Relaxed structures: amorphous Hf60Al16Zr16Si8 oxide

A learned potential made each cell by melting and quenching, and DFT then relaxed it at 0 K.

A cell of the glass, with its volume free (Al6Hf21O67Si3Zr5), relaxed in r2SCAN+rVV10:
102
Lattice="10.6644 0 0 0 10.6644 0 0 0 10.6644" pbc="T T T"
O 7.276 10.644 0.115
O 7.559 7.438 0.211
O 3.418 10.409 0.266
O 6.922 2.512 0.461
O 1.701 5.23 0.632
Hf 0.583 6.936 0.721
O 9.315 1.777 0.797
O 1.31 2.499 0.802
Al 8.464 3.44 0.95
Hf 5.322 3.723 0.942
O 7.432 4.986 0.914
O 4.392 5.646 1.077
O 4.301 1.954 1.318
Zr 0.383 0.72 1.429
O 1.107 9.249 1.375
O 10.011 4.217 1.466
O 9.286 10.041 1.507
Hf 7.863 0.788 1.971
O 9.65 7.227 2.071
Hf 4.118 0.165 2.18
Hf 7.662 6.662 2.176
O 1.759 7.088 2.458
O 2.076 0.676 2.648
Hf 3.869 6.776 2.551
O 6.099 10.609 2.587
O 8.157 2.871 2.767
Si 1.68 8.692 2.778
O 5.633 3.912 2.893
O 3.313 8.897 2.912
O 5.819 7.01 2.984
Hf 10.049 3.786 3.423
O 8.468 5.339 3.59
O 10.539 1.688 3.695
O 1.552 3.55 3.809
O 3.283 5.582 3.923
O 8.198 0.424 4.008
O 0.609 8.725 4.027
O 0.354 5.578 4.093
O 7.889 7.783 4.078
O 4.144 0.528 4.171
Hf 9.791 7.205 4.191
Zr 6.886 3.878 4.379
Hf 2.051 1.608 4.542
Si 1.882 5.013 4.46
Al 6.285 7.369 4.839
O 5.28 8.849 4.785
Zr 6.305 10.648 4.769
O 6.264 2.037 5.176
O 8.94 3.397 5.295
O 6.064 5.594 5.28
Al 3.76 9.774 5.321
O 2.076 10.469 5.349
Hf 9.368 1.316 5.38
O 3.308 2.496 5.844
O 2.95 8.283 5.923
O 1.966 5.114 6.042
O 10.098 7.565 6.128
Hf 0.941 9.018 6.22
O 0.767 2.145 6.27
O 7.511 9.898 6.278
O 10.208 10.476 6.319
O 4.824 0.042 6.527
O 6.55 7.484 6.715
Zr 5.082 2.266 6.949
O 6.722 3.743 6.961
Hf 2.161 3.605 7.247
O 10.279 5.024 7.378
Hf 5.809 5.536 7.433
Si 7.257 8.793 7.439
O 8.943 1.876 7.463
Hf 8.712 3.907 7.487
O 4.235 4.016 7.568
Al 3.143 7.771 7.559
O 1.384 7.602 7.869
O 1.384 10.043 7.946
Zr 0.181 0.913 8.125
O 4.117 6.492 8.082
Hf 10.163 6.863 8.189
O 7.842 5.691 8.329
O 8.595 8.279 8.292
Al 4.909 10.433 8.33
O 6.215 1.3 8.399
O 3.758 1.254 8.574
O 3.667 9.125 8.569
O 6.327 9.348 8.632
O 1.851 4.918 8.823
O 1.22 2.56 8.853
O 9.277 0.078 9.186
Hf 7.839 1.485 9.479
O 8.899 3.395 9.573
O 5.691 5.242 9.598
Hf 2.022 9.283 9.807
Hf 3.427 5.592 9.867
Al 7.287 5.877 10.011
O 10.133 5.854 10.011
O 10.588 8.346 9.968
O 1.06 0.415 10.167
Hf 2.922 1.74 10.344
O 3.741 3.596 10.265
Hf 0.522 4.011 10.28
Hf 8.622 9.185 10.324
O 2.515 7.431 10.484

A cell of the glass, with its volume free (Al6Hf21O67Si2Zr6), relaxed in r2SCAN+rVV10:
102
Lattice="10.6862 0 0 0 10.6862 0 0 0 10.6862" pbc="T T T"
Zr 9.925 0.062 0.138
Hf 6.345 4.425 0.122
O 4.269 8.859 0.144
O 0.368 6.137 0.272
O 9.663 8.685 0.314
Al 5.661 9.999 0.314
O 10.19 2.135 0.513
Hf 0.364 4.099 0.523
Hf 3.402 2.906 0.702
Hf 8.035 7.546 0.803
Zr 4.211 6.849 0.906
O 8.084 0.593 1.212
O 4.511 4.646 1.333
O 6.273 6.626 1.525
O 5.386 0.462 1.577
Zr 8.459 2.559 1.629
Hf 0.512 7.77 1.592
O 1.888 3.919 1.789
O 2.512 7.242 1.942
O 6.79 3.715 1.979
O 9.659 4.225 2.029
O 7.335 8.871 2.212
O 9.391 7.006 2.319
O 10.165 10.285 2.385
O 3.519 2.219 2.554
O 2.564 10.292 2.863
O 4.845 9.07 3.135
Hf 8.113 10.552 3.113
O 4.563 6.571 3.199
Zr 4.444 0.478 3.303
Hf 5.558 4.705 3.272
O 8.659 1.847 3.505
Hf 6.298 7.736 3.618
O 0.967 8.391 3.633
Hf 9.601 5.485 3.661
Zr 3.12 8.141 3.738
O 0.668 2.025 3.809
Hf 2.138 3.409 3.752
Hf 0.883 10.433 3.842
O 0.91 5.268 3.914
O 7.237 5.731 4.061
O 6.373 0.608 4.198
O 3.863 4.357 4.274
O 7.77 8.871 4.627
O 6.194 3.264 4.823
O 3.524 1.821 5.031
O 9.295 3.963 4.988
O 9.289 0.027 5.072
Hf 9.951 2.036 5.313
O 3.375 9.863 5.311
O 9.846 6.495 5.418
O 5.337 7.78 5.429
O 2.72 7.3 5.539
O 1.037 0.486 5.743
Al 6.576 1.612 5.687
O 1.974 4.04 5.93
Hf 1.173 6.145 5.876
Si 8.196 9.788 5.87
Hf 7.524 4.489 5.994
Hf 4.171 3.574 6.143
Al 2.737 0.686 6.242
O 5.62 5.072 6.411
O 8.085 2.31 6.454
O 7.057 0.018 6.596
O 7.679 6.511 6.767
Al 5.933 6.833 6.834
Hf 3.891 8.643 6.89
O 5.451 2.135 7.009
Al 9.345 7.304 6.959
O 0.448 7.688 7.077
O 8.716 8.974 7.162
O 10.528 2.48 7.278
O 2.806 2.08 7.468
O 4.217 6.705 7.578
O 5.846 8.496 7.758
O 3.616 10.535 7.809
O 1.305 5.506 7.865
Hf 1.459 3.51 8.022
O 7.972 4.302 8
O 3.663 4.256 8.12
O 2.458 8.446 8.347
Zr 8.832 2.462 8.539
Hf 7.192 9.738 8.529
Hf 4.486 1.618 8.718
O 9.575 6.824 8.69
Si 3.973 5.708 8.801
Hf 0.996 7.166 9.047
O 8.71 0.471 9.108
Al 8.899 5.311 9.113
O 10.162 4.047 9.281
O 5.823 0.252 9.401
O 0.849 0.167 9.704
O 5.31 5.84 9.739
Hf 2.592 9.904 9.761
O 2.889 6.242 9.905
O 1.918 3.359 10.003
O 5.03 3.027 10.081
O 7.763 3.018 10.277
O 6.996 8.897 10.342
O 3.352 1.06 10.36
O 7.982 5.706 10.528
O 1.447 8.521 10.661

A cell of the glass, with its volume free (Al4Hf20O64Si3Zr6), relaxed in r2SCAN+rVV10:
97
Lattice="10.5048 0 0 0 10.5048 0 0 0 10.5048" pbc="T T T"
Zr 3.137 0.271 0.242
O 4.043 4.274 0.19
O 5.313 0.997 0.261
Hf 1.391 8.04 0.338
O 6.765 4.569 0.431
Hf 8.811 4.085 0.532
Hf 6.189 8.891 0.524
O 0.724 6.07 0.791
Al 9.252 6.904 0.798
O 7.75 7.814 1.184
O 9.505 0.835 1.28
Zr 5.223 5.601 1.449
O 2.942 6.755 1.516
O 10.185 8.234 1.596
O 4.492 9.628 1.557
O 1.804 3.936 1.76
O 2.042 9.283 1.787
O 3.272 1.441 1.913
O 8.985 5.561 1.918
Hf 8.707 9.542 2.132
O 5.924 2.816 2.199
O 6.784 10.046 2.201
O 5.435 7.454 2.392
O 9.11 3.238 2.509
Zr 5.286 0.954 2.56
Hf 3.485 8.286 2.743
Al 9.817 1.694 2.826
Hf 1.562 5.701 2.875
O 3.958 4.736 3.047
O 6.667 5.375 3.106
Hf 2.568 2.752 3.255
O 8.886 0.507 3.679
O 0.867 1.588 3.695
Hf 8.616 4.864 3.815
O 10.383 6.22 4.007
O 8.325 8.56 4.013
O 4.304 2.15 4.083
Hf 5.442 3.862 4.139
O 2.454 7.049 4.104
Hf 6.522 7.37 4.148
O 1.659 4.269 4.34
O 4.635 8.248 4.482
O 6.058 0.31 4.557
O 2.861 10.119 4.78
O 7.17 3.879 5.213
O 8.113 6.369 5.153
O 9.695 3.872 5.33
O 5.485 5.962 5.255
Hf 9.71 7.603 5.314
Hf 7.899 10.44 5.403
Hf 1.266 0.471 5.463
O 10.074 9.702 5.621
Hf 3.717 6.773 5.754
Hf 4.658 9.92 5.774
O 2.171 2.254 6.021
O 4.537 3.813 6.032
O 6.519 8.693 5.972
O 8.175 1.717 6.181
Hf 1.073 3.99 6.293
O 2.087 5.783 6.5
Si 8.834 3.119 6.554
O 0.871 7.957 6.878
O 3.808 8.392 6.925
Zr 6.117 4.83 7.046
O 4.555 0.806 7.107
O 10.264 2.731 7.335
O 8.946 7.635 7.29
O 8.115 9.892 7.435
O 1.112 0.279 7.482
Hf 3.811 2.545 7.476
O 8.142 4.229 7.583
O 10.445 5.55 7.579
O 4.421 5.972 7.617
Al 7.191 8.323 7.607
Si 1.21 6.578 7.653
O 6.977 6.488 7.92
Hf 10.056 9.486 7.923
Al 8.728 5.936 8.121
O 2.05 3.716 8.255
O 5.497 3.327 8.419
Zr 4.281 7.592 8.817
Hf 0.952 1.842 8.937
O 5.959 8.809 8.875
O 9.623 0.794 9.051
O 2.056 6.534 9.068
O 3.093 1.744 9.252
O 10.445 8.344 9.484
O 3.016 8.885 9.79
O 8.949 5.827 9.879
O 0.173 3.422 10.185
Si 8.669 0.882 10.339
O 7.839 2.299 10.343
Zr 1.941 4.609 10.308
O 1.229 0.56 10.424
Hf 5.673 2.915 10.414
O 5.229 7.025 10.488
O 7.908 9.983 10.462

A cell of the glass, with its volume free (Al6Hf20O65Si3Zr5), relaxed in r2SCAN+rVV10:
99
Lattice="10.6056 0 0 0 10.6056 0 0 0 10.6056" pbc="T T T"
O 6.182 4.813 0.148
O 8.774 5.127 0.139
Zr 0.166 5.733 0.236
Si 7.659 9.091 0.303
O 6.454 10.165 0.313
Al 3.516 6.97 0.486
O 7.15 7.536 0.511
O 0.503 9.493 0.605
Al 2.179 3.159 0.823
O 7.193 2.208 0.877
O 9.943 1.093 1.265
Hf 4.564 10.256 1.415
Hf 7.473 4.004 1.521
O 1.281 4.523 1.555
O 8.572 9.16 1.657
O 0.16 6.834 1.98
O 2.852 2.22 2.095
O 3.379 6.551 2.183
O 5.654 8.783 2.422
Zr 10.586 8.968 2.469
O 3.127 9.368 2.472
O 7.36 5.746 2.623
Zr 7.331 7.682 2.736
O 5.192 0.924 2.758
Hf 9.665 1.414 3.141
O 8.823 3.329 3.077
O 6.167 3.635 3.214
Hf 1.637 5.849 3.172
Si 2.395 2.564 3.586
Zr 4.117 8.011 3.58
O 0.775 2.495 3.776
O 8.978 8.103 3.837
O 0.141 10.444 3.771
O 7.93 0.534 3.999
O 2.75 4.138 4.003
Hf 6.234 1.768 4.149
Al 6.355 5.177 4.103
O 1.002 7.848 4.1
O 5.907 6.979 4.265
O 10.542 5.483 4.534
O 2.803 1.386 4.658
O 2.976 6.575 4.691
Al 10.07 7.181 4.788
Hf 9.159 3.997 5.002
O 7.833 5.513 5.196
O 3.748 9.001 5.291
O 9.744 1.967 5.406
O 5.903 10.562 5.39
Al 7.58 10.047 5.452
O 5.367 4.813 5.592
O 4.881 2.188 5.673
Hf 1.034 1.408 5.838
O 7.47 2.914 5.79
Hf 3.271 4.936 5.979
Hf 4.002 0.303 6.06
Hf 2.044 8.099 6.053
O 7.562 8.389 6.116
O 1.854 10.214 6.275
O 1.884 3.297 6.391
O 10.424 7.7 6.444
Hf 6.56 6.596 6.534
O 8.76 10.495 6.718
O 1.704 6.018 6.762
O 4.522 6.846 6.867
O 9.572 4.043 7.025
Hf 5.827 3.235 7.139
Hf 8.84 1.885 7.301
Hf 10.476 5.753 7.619
O 6.868 1.518 7.744
O 3.326 1.518 7.845
O 0.378 1.709 7.812
O 3.892 4.203 7.805
O 8.506 6.527 7.802
Hf 9.006 8.667 7.757
O 6.483 5.036 8.013
O 2.5 8.155 8.011
O 4.46 9.985 8.016
Zr 2.022 3.16 8.46
O 6.473 7.683 8.458
Hf 4.496 7.933 8.548
O 0.001 9.669 8.529
Si 3.576 0.387 9.003
O 0.707 4.662 9.085
O 5.59 2.93 9.182
O 10.38 7.138 9.242
O 8.81 1.488 9.338
O 8.368 9.332 9.525
Al 4.732 4.445 9.583
Hf 7.287 6.086 9.592
Hf 1.338 8.583 9.597
O 2.157 10.513 9.565
Hf 6.682 1.364 9.815
O 4.426 6.235 9.756
Hf 0 0.704 9.979
O 1.225 2.28 10.247
O 3.216 3.806 10.213
O 4.49 0.843 10.258
O 3.904 8.61 10.514
O 1.878 6.85 10.56

A cell of the glass, with its volume free (Al6Hf21O67Si3Zr5), relaxed in r2SCAN+rVV10:
102
Lattice="10.7498 0 0 0 10.7498 0 0 0 10.7498" pbc="T T T"
Hf 2.869 10.669 0.116
O 1.412 4.708 0.239
Hf 7.015 4.493 0.283
Zr 3.249 5.584 0.279
O 10.442 2.761 0.407
Hf 8.015 7.55 0.569
Zr 4.508 2.634 0.675
Hf 10.246 4.876 0.702
O 2.642 1.823 0.792
Al 8.892 1.964 0.76
O 5.08 4.718 0.849
O 1.58 9.516 1.037
O 7.368 2.853 1.409
O 4.159 9.72 1.529
O 6.757 0.322 1.696
O 8.43 5.486 1.652
O 3.064 6.864 1.81
O 6.495 7.734 1.802
O 0.428 6.164 2.16
O 3.083 4.252 2.273
O 9.136 7.865 2.331
O 9.101 1.563 2.48
Hf 2.643 8.732 2.463
Hf 5.912 9.426 2.519
O 4.976 2.33 2.61
O 10.36 3.998 2.775
Hf 6.903 1.855 3.3
O 10.272 10.073 3.268
Si 9.807 2.649 3.443
Hf 2.03 5.674 3.37
Hf 9.601 6.053 3.429
Si 9.211 8.946 3.535
O 2.355 10.426 3.781
O 4.573 8.62 3.93
O 7.657 9.288 3.942
Zr 4.059 3.593 4.017
O 1.869 7.681 4.003
O 5.738 0.206 4.064
Al 0.703 0.054 4.29
O 8.541 3.183 4.343
O 4.067 5.739 4.424
O 10.748 1.741 4.461
O 6.051 3.378 4.625
O 2.111 3.977 4.64
O 9.775 7.905 4.706
O 0.454 5.811 4.885
O 8.168 5.875 4.851
O 7.892 1.035 5.13
Al 4.689 7.244 5.145
Hf 3.979 10.361 5.079
O 3.668 1.76 5.194
Al 7.057 10.275 5.402
O 0.62 9.885 5.795
Hf 7.396 4.305 5.866
Hf 1.078 7.746 5.86
O 6.244 7.222 6.097
O 3.458 8.147 6.138
Hf 9.388 1.888 6.208
Hf 8.411 7.434 6.323
O 10.015 3.862 6.382
Hf 1.217 4.425 6.422
O 5.561 10.188 6.383
O 8.219 9.496 6.517
Si 3.019 1.862 6.731
O 1.34 1.822 6.837
O 3.016 0.06 6.884
O 3.04 3.573 7.021
O 5.811 4.802 7.096
O 1.952 6.191 7.07
O 10.263 7.169 7.157
O 8.039 2.935 7.303
O 8.168 5.56 7.471
O 9.78 0.619 7.661
O 1.532 8.622 7.745
O 4.332 1.778 7.849
Hf 0.952 10.602 7.768
Al 9.225 4.17 8.176
Hf 6.32 6.63 8.241
Zr 3.303 7.63 8.234
Hf 4.649 3.789 8.338
O 7.971 7.92 8.345
Hf 4.845 10.508 8.251
O 5.219 8.32 8.38
O 0.308 3.975 8.602
Hf 8.477 9.924 8.601
O 6.701 0.095 8.741
O 4.38 5.875 8.974
Zr 0.243 7.504 9.055
O 10.403 9.404 9.164
O 3.319 9.572 9.255
O 1.585 0.895 9.411
O 5.945 3.232 9.768
O 2.102 7.016 9.815
O 3.296 3.622 9.891
O 8.729 4.231 9.924
Hf 1.349 2.838 10.006
O 6.869 6.327 10.167
O 8.428 0.917 10.265
O 4.941 0.735 10.451
O 9.84 6.698 10.474
O 7.605 9.311 10.549
Al 6.808 0.244 10.618

A cell of the glass, with its volume free (Al6Hf21O67Si2Zr6), relaxed in r2SCAN+rVV10:
102
Lattice="10.7215 0 0 0 10.7215 0 0 0 10.7215" pbc="T T T"
O 0.323 10.59 0.224
O 1.792 8.281 0.259
Hf 10.706 3.675 0.433
Zr 5.234 0.074 0.532
O 9.293 5.16 0.604
O 3.126 10.681 0.592
O 1.169 5.346 0.7
O 1.548 2.353 0.773
O 9.18 2.314 0.914
O 3.771 6.441 0.911
O 5.453 8.898 1.031
O 6.67 3.079 1.121
Zr 5.267 4.357 1.215
Hf 10.49 6.822 1.384
O 8.268 7.379 1.498
O 8.37 10.2 1.493
Hf 1.6 9.763 1.619
Al 2.478 5.692 1.881
Al 8.11 3.168 2.106
O 10.529 8.803 2.224
O 5.28 0.827 2.343
O 3.212 4.072 2.278
O 5.995 6.024 2.281
Zr 4.767 7.699 2.419
O 10.637 3.641 2.62
O 1.416 6.9 2.613
Si 9.208 9.623 2.775
O 1.876 0.593 2.941
Hf 1.683 2.613 2.89
O 3.088 8.98 3.132
O 9.792 6.237 3.183
O 8.032 4.55 3.284
Hf 7.717 6.684 3.302
O 9.918 0.162 3.49
O 7.919 2.124 3.546
O 5.604 3.396 3.573
O 3.502 6.304 3.589
O 8.349 8.736 3.83
O 6.045 7.981 3.926
Hf 6.053 1.419 4.115
Hf 3.932 4.348 4.227
O 1.742 4.27 4.339
O 3.312 2.21 4.365
Hf 10.358 4.753 4.399
Hf 3.056 0.031 4.486
Hf 2.014 7.52 4.455
O 0.524 2.23 4.733
Hf 9.39 1.399 4.889
O 5.519 5.478 4.896
O 5.021 10.468 4.886
O 7.6 0.314 5.133
Hf 7.037 4.11 5.113
O 8.217 6.066 5.258
O 0.564 6.405 5.315
Hf 6.729 9.266 5.341
O 1.757 9.368 5.318
O 9.027 3.502 5.712
O 6.15 2.44 5.967
Zr 2.047 2.818 6.145
O 3.527 4.323 6.24
O 2.911 7.001 6.241
O 2.332 0.799 6.265
O 10.176 0.4 6.508
Hf 4.704 6.162 6.59
O 8.296 8.649 6.562
O 5.795 7.883 6.651
Al 1.152 10.265 6.821
O 0.597 4.038 6.861
O 6.654 5.165 7.002
Hf 8.141 6.689 7.17
Zr 1.238 6.044 7.267
Al 9.333 9.801 7.338
O 0.116 8.864 7.406
O 6.305 10.309 7.529
O 9.941 5.966 7.598
Hf 9.392 3.769 7.872
Hf 6.173 1.487 8.226
O 7.96 2.375 8.169
O 2.637 2.628 8.346
Al 5.918 8.719 8.262
O 5.186 3.477 8.442
O 4.918 6.13 8.568
O 1.616 10.563 8.598
O 2.689 5.17 8.662
O 1.65 7.435 8.685
Al 6.265 4.886 8.77
O 8.112 5.09 8.85
O 7.269 7.685 8.876
Si 3.605 3.816 8.954
O 9.302 10.129 9.053
O 4.444 8.672 9.187
O 10.522 3.057 9.284
O 4.459 1.062 9.476
Hf 0.417 8.957 9.471
Zr 3.35 7.124 9.719
Hf 2.414 1.172 9.864
O 6.927 0.655 10.078
O 9.881 7.55 10.21
O 3.86 3.736 10.538
O 6.297 5.392 10.496
Hf 8.004 6.539 10.456
Hf 8.882 0.55 10.678
